Relaxed structures: P63/mmc CuAlO2(10-10) on R-3m Ba3As2O8(01-15)

2 cells of CuAlO2(10-10) on 1 of Ba3As2O8(01-15), with [1-210] along [2-1-10]; the film is strained by +1.5% and −3.5% in the plane and +0.7% along its normal. The learned potential PET-MAD placed the film on the substrate, for up to three pairs of terminations. DFT then relaxed up to 6 Å on each side of the interface, with the rest of the substrate held and the rest of the film rigid, and the same atoms of each slab alone.

The interface (32 Al, 12 As, 18 Ba, 32 Cu and 112 O atoms), relaxed in r2SCAN+rVV10:
206
Lattice="5.7519 0 0 -2.8759 10.9032 0 0 0 51.84" pbc="T T F"
O 0.489 1.594 6.598
O 1.396 5.026 6.738
O 4.267 4.905 6.876
O 2.938 9.747 7.238
Ba 2.685 2.91 7.625
As -0.015 5.18 7.63
As 0.115 0.473 7.771
Ba 2.878 6.998 7.787
Ba 0.034 9.496 7.875
O -0.046 6.857 8.081
O 4.377 0.802 8.556
O 1.388 0.635 8.921
O 0.128 4.241 9.041
O 2.894 5.574 9.877
O -1.466 8.677 9.944
O 1.502 8.688 9.908
O 2.883 2.832 10.403
Ba -0.009 2.379 10.803
Ba 0.005 6.601 10.931
As 2.886 8.911 10.871
Ba 2.875 0.056 11.126
As 2.877 4.397 11.081
O 2.851 10.505 11.463
O 1.488 4.592 12.047
O 4.264 4.592 12.047
O 2.876 7.814 12.149
O 0 9.249 13.025
O 1.488 1.567 13.127
O 4.264 1.567 13.127
O 0 6.554 13.717
As 2.876 1.802 14.088
Ba 2.876 6.142 14.113
Ba 2.876 10.428 14.201
Ba 0 3.81 14.29
As 0 8.15 14.315
O 2.876 3.398 14.685
O -1.388 8.385 15.276
O 1.388 8.385 15.276
O 2.876 0.703 15.378
O 0 2.138 16.254
O -1.388 5.36 16.356
O 1.388 5.36 16.356
O 2.876 10.347 16.946
As 0 5.595 17.317
Ba 0 9.935 17.341
Ba 2.876 3.317 17.43
As 0 1.04 17.544
Ba 2.876 7.603 17.519
O 0 7.191 17.915
O 1.388 1.275 18.505
O 4.364 1.275 18.505
O 0 4.496 18.607
O 2.876 5.931 19.483
O -1.488 9.153 19.585
O 1.488 9.153 19.585
O 2.886 3.213 20.179
Ba -0.001 2.797 20.531
As 2.874 9.402 20.528
As 2.825 4.814 20.744
Ba -0.053 7.091 20.663
Ba 2.888 0.455 20.88
O -0.018 0.076 21.153
O 1.381 5.039 21.593
O 4.201 5.063 21.703
O 2.923 8.342 21.835
O 1.446 1.891 22.706
O 0.086 9.833 23.073
O 4.162 1.893 23.25
O 0.061 7.122 23.419
Ba 2.832 6.613 23.729
As 2.633 2.31 23.869
Ba -0.194 4.184 23.865
O 2.516 3.984 23.975
Ba -2.705 10.735 23.953
As 0.17 8.612 24.242
O 1.657 8.751 25.093
O 2.157 1.336 25.206
O -1.128 8.828 25.307
O 0.566 3.201 26.219
O 3.589 3.195 26.245
O 0.409 6.782 26.247
O 3.268 6.777 26.243
Cu 3.421 4.987 26.462
Cu 0.534 5.014 26.581
Al 2.067 2.294 26.883
Al -1.032 7.733 26.916
Al 1.835 7.717 26.934
Al 4.929 2.456 27.146
O 0.569 1.372 27.782
O 3.486 1.375 27.816
O 0.437 8.687 27.779
O 3.285 8.686 27.755
Cu -2.406 10.479 27.879
Cu 0.538 10.48 27.896
O 2.007 3.2 28.646
Cu 1.966 5.019 28.725
O 1.886 6.834 28.668
O -0.999 6.864 28.655
O 4.891 3.249 28.768
Cu -0.941 5.063 28.765
Al 0.575 2.289 29.496
Al 3.417 2.284 29.491
Al 0.46 7.766 29.452
Al 3.331 7.767 29.452
O 1.979 1.372 30.312
O 4.858 1.375 30.312
O -0.965 8.677 30.301
O 1.914 8.676 30.3
Cu -0.929 10.472 30.313
Cu 1.946 10.476 30.318
O 0.533 3.221 31.14
O 3.395 3.219 31.137
Cu 0.515 5.032 31.14
Cu 3.379 5.03 31.139
O 0.491 6.837 31.128
O 3.368 6.836 31.129
Al 1.946 2.301 31.957
Al 4.822 2.301 31.957
Al -0.928 7.752 31.959
Al 1.948 7.752 31.959
O 0.508 1.378 32.782
O 3.384 1.378 32.782
O 0.511 8.675 32.781
O 3.387 8.675 32.781
Cu -2.366 10.478 32.781
Cu 0.51 10.478 32.781
O 1.947 3.223 33.604
O 4.823 3.223 33.604
Cu -0.928 5.026 33.603
Cu 1.948 5.026 33.603
O -0.928 6.83 33.606
O 1.948 6.83 33.606
Al 0.509 2.301 34.428
Al 3.385 2.301 34.428
Al 0.51 7.752 34.43
Al 3.386 7.752 34.43
O 1.945 1.378 35.253
O 4.822 1.378 35.253
O -0.927 8.675 35.252
O 1.949 8.675 35.252
Cu -0.928 10.478 35.252
Cu 1.948 10.478 35.252
O 0.509 3.223 36.075
O 3.385 3.223 36.075
Cu 0.51 5.026 36.074
Cu 3.386 5.026 36.074
O 0.51 6.83 36.077
O 3.386 6.83 36.077
Al 1.946 2.301 36.9
Al 4.822 2.301 36.9
Al -0.928 7.752 36.901
Al 1.948 7.752 36.901
O 0.508 1.378 37.724
O 3.384 1.378 37.724
O 0.511 8.675 37.724
O 3.387 8.675 37.724
Cu -2.366 10.478 37.723
Cu 0.51 10.478 37.723
O 1.947 3.223 38.546
O 4.823 3.223 38.546
Cu -0.928 5.026 38.545
Cu 1.948 5.026 38.545
O -0.928 6.83 38.548
O 1.948 6.83 38.548
Al 0.509 2.301 39.371
Al 3.385 2.301 39.371
Al 0.51 7.752 39.372
Al 3.386 7.752 39.372
O 1.946 1.387 40.195
O 4.822 1.387 40.195
O -0.927 8.665 40.195
O 1.948 8.665 40.195
Cu -0.928 10.477 40.197
Cu 1.948 10.477 40.197
O 0.508 3.228 41.022
O 3.384 3.228 41.022
Cu 0.511 5.026 41.025
Cu 3.387 5.026 41.025
O 0.51 6.823 41.023
O 3.386 6.823 41.023
Al 1.945 2.324 41.852
Al 4.821 2.324 41.852
Al -0.929 7.728 41.853
Al 1.947 7.728 41.853
O 0.507 1.376 42.624
O 3.383 1.376 42.624
O 0.51 8.673 42.626
O 3.386 8.673 42.626
Cu -2.368 10.476 42.611
Cu 0.508 10.476 42.611
Cu -0.93 5.024 43.483
Cu 1.945 5.024 43.483
O 1.945 3.21 43.571
O 4.821 3.21 43.571
O -0.928 6.838 43.57
O 1.948 6.838 43.57
Al 0.508 2.109 44.321
Al 3.384 2.109 44.321
Al 0.51 7.937 44.322
Al 3.386 7.937 44.322
O 1.945 1.409 45.17
O 4.822 1.409 45.17
O -0.928 8.636 45.171
O 1.948 8.636 45.171
Cu -0.928 10.474 45.233
Cu 1.948 10.474 45.233

The strained slab of P63/mmc CuAlO2(10-10) alone (32 Al, 32 Cu and 64 O atoms), relaxed in r2SCAN+rVV10:
128
Lattice="5.7519 0 0 -2.8759 10.9032 0 0 0 33.6" pbc="T T F"
O 0.489 3.176 7.295
O 3.365 3.176 7.295
Cu 0.489 5.015 7.258
Cu 3.365 5.016 7.258
O 0.489 6.855 7.297
O 3.365 6.855 7.297
Al 1.927 2.482 8.15
Al 4.803 2.482 8.149
Al -0.949 7.549 8.15
Al 1.927 7.549 8.15
O 0.489 1.377 8.895
O 3.365 1.377 8.896
O 0.489 8.655 8.895
O 3.365 8.655 8.895
Cu -2.387 10.468 8.996
Cu 0.489 10.468 8.996
O 1.927 3.213 9.837
O 4.803 3.213 9.837
O -0.949 6.82 9.838
O 1.927 6.82 9.838
Cu -0.949 5.016 9.853
Cu 1.927 5.016 9.853
Al 0.489 2.265 10.612
Al 3.365 2.265 10.612
Al 0.489 7.769 10.613
Al 3.365 7.769 10.613
O 1.926 1.363 11.438
O 4.802 1.363 11.438
O -0.948 8.672 11.438
O 1.927 8.672 11.438
Cu -0.949 10.469 11.443
Cu 1.927 10.469 11.443
O 0.488 3.205 12.266
O 3.364 3.205 12.266
Cu 0.489 5.018 12.267
Cu 3.365 5.018 12.267
O 0.489 6.831 12.268
O 3.365 6.831 12.268
Al 1.926 2.293 13.093
Al 4.802 2.293 13.093
Al -0.948 7.745 13.095
Al 1.928 7.745 13.095
O 0.487 1.371 13.918
O 3.363 1.371 13.918
O 0.491 8.667 13.917
O 3.367 8.667 13.917
Cu -2.386 10.47 13.917
Cu 0.49 10.47 13.917
O 1.926 3.215 14.74
O 4.803 3.215 14.74
Cu -0.948 5.019 14.739
Cu 1.928 5.019 14.739
O -0.948 6.822 14.742
O 1.928 6.822 14.742
Al 0.488 2.293 15.564
Al 3.364 2.293 15.564
Al 0.49 7.745 15.566
Al 3.365 7.745 15.566
O 1.925 1.371 16.389
O 4.801 1.371 16.389
O -0.947 8.667 16.389
O 1.929 8.667 16.389
Cu -0.948 10.47 16.388
Cu 1.927 10.47 16.388
O 0.489 3.215 17.211
O 3.365 3.215 17.211
Cu 0.49 5.019 17.21
Cu 3.366 5.019 17.21
O 0.49 6.822 17.213
O 3.366 6.822 17.213
Al 1.926 2.293 18.036
Al 4.802 2.293 18.036
Al -0.948 7.745 18.037
Al 1.928 7.745 18.037
O 0.487 1.371 18.86
O 3.363 1.371 18.86
O 0.491 8.667 18.86
O 3.367 8.667 18.86
Cu -2.386 10.47 18.859
Cu 0.49 10.47 18.859
O 1.926 3.215 19.682
O 4.803 3.215 19.682
Cu -0.948 5.019 19.681
Cu 1.928 5.019 19.681
O -0.948 6.822 19.685
O 1.928 6.822 19.685
Al 0.488 2.293 20.507
Al 3.364 2.293 20.507
Al 0.49 7.745 20.508
Al 3.365 7.745 20.508
O 1.926 1.379 21.331
O 4.802 1.379 21.331
O -0.948 8.658 21.331
O 1.928 8.658 21.331
Cu -0.948 10.47 21.334
Cu 1.928 10.47 21.334
O 0.488 3.22 22.158
O 3.363 3.22 22.158
Cu 0.491 5.018 22.161
Cu 3.366 5.018 22.161
O 0.49 6.816 22.159
O 3.365 6.816 22.159
Al 1.925 2.316 22.988
Al 4.801 2.316 22.988
Al -0.949 7.72 22.989
Al 1.927 7.72 22.989
Cu -2.388 10.468 23.747
Cu 0.488 10.468 23.747
O 0.487 1.369 23.76
O 3.363 1.369 23.76
O 0.489 8.665 23.762
O 3.365 8.665 23.762
Cu -0.951 5.016 24.619
Cu 1.925 5.016 24.619
O 1.925 3.202 24.707
O 4.801 3.202 24.707
O -0.948 6.83 24.706
O 1.928 6.83 24.706
Al 0.488 2.101 25.457
Al 3.364 2.101 25.457
Al 0.489 7.929 25.458
Al 3.365 7.929 25.458
O 1.925 1.402 26.306
O 4.801 1.402 26.306
O -0.948 8.628 26.307
O 1.928 8.628 26.307
Cu -0.948 10.466 26.369
Cu 1.927 10.466 26.369
